Relaxed structures from a DFT study of the reaction NH2* → NH* + H* (decomposition of an adsorbed fragment; the group's H moves to a surface C atom that is bonded to its site) at two bonded surface atoms (Si-NH2 and bare C) on otherwise H-covered 4H-SiC(11-20)

They can include metastable forms and reference structures, such as a clean host or a free molecule. Learned potentials proposed many of the starting structures, and made any amorphous part.

A slab (C40H32NSi40, net moment 1 μB), relaxed in r2SCAN+rVV10 with the first 32 atoms held:
113
Lattice="10.6518 0 0 0 10.0684 0 0 0 22.5" pbc="T T F"
H 0.185 2.021 6
H 5.511 2.021 6
H 3.736 4.538 6
H 9.062 4.538 6
H 1.59 7.055 6
H 6.916 7.055 6
H 3.365 9.572 6
H 8.691 9.572 6
H 3.172 2.25 6.335
H 8.498 2.25 6.335
H 1.397 4.767 6.335
H 6.723 4.767 6.335
H 3.929 7.284 6.335
H 9.255 7.284 6.335
H 0.379 9.801 6.335
H 5.704 9.801 6.335
Si 2.663 0 7.217
Si 7.989 0 7.217
C 2.663 1.89 7.217
C 7.989 1.89 7.217
Si 0.888 2.517 7.217
Si 6.213 2.517 7.217
C 0.888 4.407 7.217
C 6.213 4.407 7.217
Si 4.438 5.034 7.217
Si 9.764 5.034 7.217
C 4.438 6.924 7.217
C 9.764 6.924 7.217
Si 0.888 7.551 7.217
Si 6.213 7.551 7.217
C 0.888 9.441 7.217
C 6.213 9.441 7.217
Si 5.316 0.004 8.739
Si 10.643 0.004 8.739
C -0.001 1.895 8.743
C 5.324 1.894 8.744
Si 3.554 2.522 8.741
Si 8.881 2.521 8.739
C 8.881 4.402 8.744
Si 1.785 5.037 8.74
Si 7.111 5.039 8.733
C 1.776 6.929 8.743
C 7.103 6.929 8.741
Si 3.546 7.554 8.739
Si 8.872 7.556 8.738
C 3.546 9.436 8.745
C 8.872 9.436 8.745
C 3.555 4.403 8.751
Si 2.659 0.006 10.279
Si 7.983 0.002 10.278
C 2.666 1.899 10.279
C 7.988 1.894 10.274
Si 0.892 2.52 10.279
Si 6.215 2.519 10.279
C 0.894 4.406 10.275
C 6.215 4.405 10.261
Si 4.44 5.036 10.293
Si 9.772 5.037 10.277
C 4.436 6.929 10.274
C 9.764 6.929 10.273
Si 0.885 7.553 10.277
Si 6.21 7.553 10.275
C 0.884 9.44 10.273
C 6.209 9.439 10.274
Si 10.644 0.002 11.809
C 5.323 1.884 11.818
C 10.647 1.889 11.812
Si 3.556 2.529 11.822
Si 8.881 2.523 11.807
C 3.551 4.412 11.849
C 8.879 4.403 11.81
Si 1.776 5.036 11.821
Si 7.118 5.043 11.796
C 1.774 6.926 11.815
C 7.107 6.927 11.807
Si 3.542 7.559 11.805
Si 8.873 7.557 11.807
C 3.547 9.438 11.816
C 8.875 9.438 11.815
Si 5.319 10.063 11.813
C 6.124 4.347 13.184
Si 2.652 0.013 13.338
Si 7.986 0.011 13.34
C 2.637 1.881 13.318
C 7.98 1.884 13.323
Si 0.887 2.525 13.334
Si 6.234 2.522 13.343
C 0.844 4.385 13.313
Si 9.754 5.047 13.342
C 4.452 6.936 13.311
C 9.777 6.92 13.319
Si 6.213 7.546 13.332
Si 0.876 7.557 13.334
C 0.908 9.418 13.313
C 6.243 9.412 13.316
Si 4.453 5.077 13.396
H 3.126 2.264 14.219
H 8.494 2.253 14.218
H 1.378 4.71 14.215
H 3.96 7.332 14.207
H 9.267 7.294 14.214
H 0.393 9.768 14.218
H 5.725 9.756 14.222
H 0.199 2.049 14.573
H 5.541 2.065 14.589
H 9.041 4.586 14.569
H 6.891 7.046 14.566
H 1.567 7.088 14.576
H 3.339 9.615 14.579
H 8.674 9.616 14.581
N 3.78 4.625 14.921
H 4.233 3.906 15.465
H 3.421 5.351 15.522
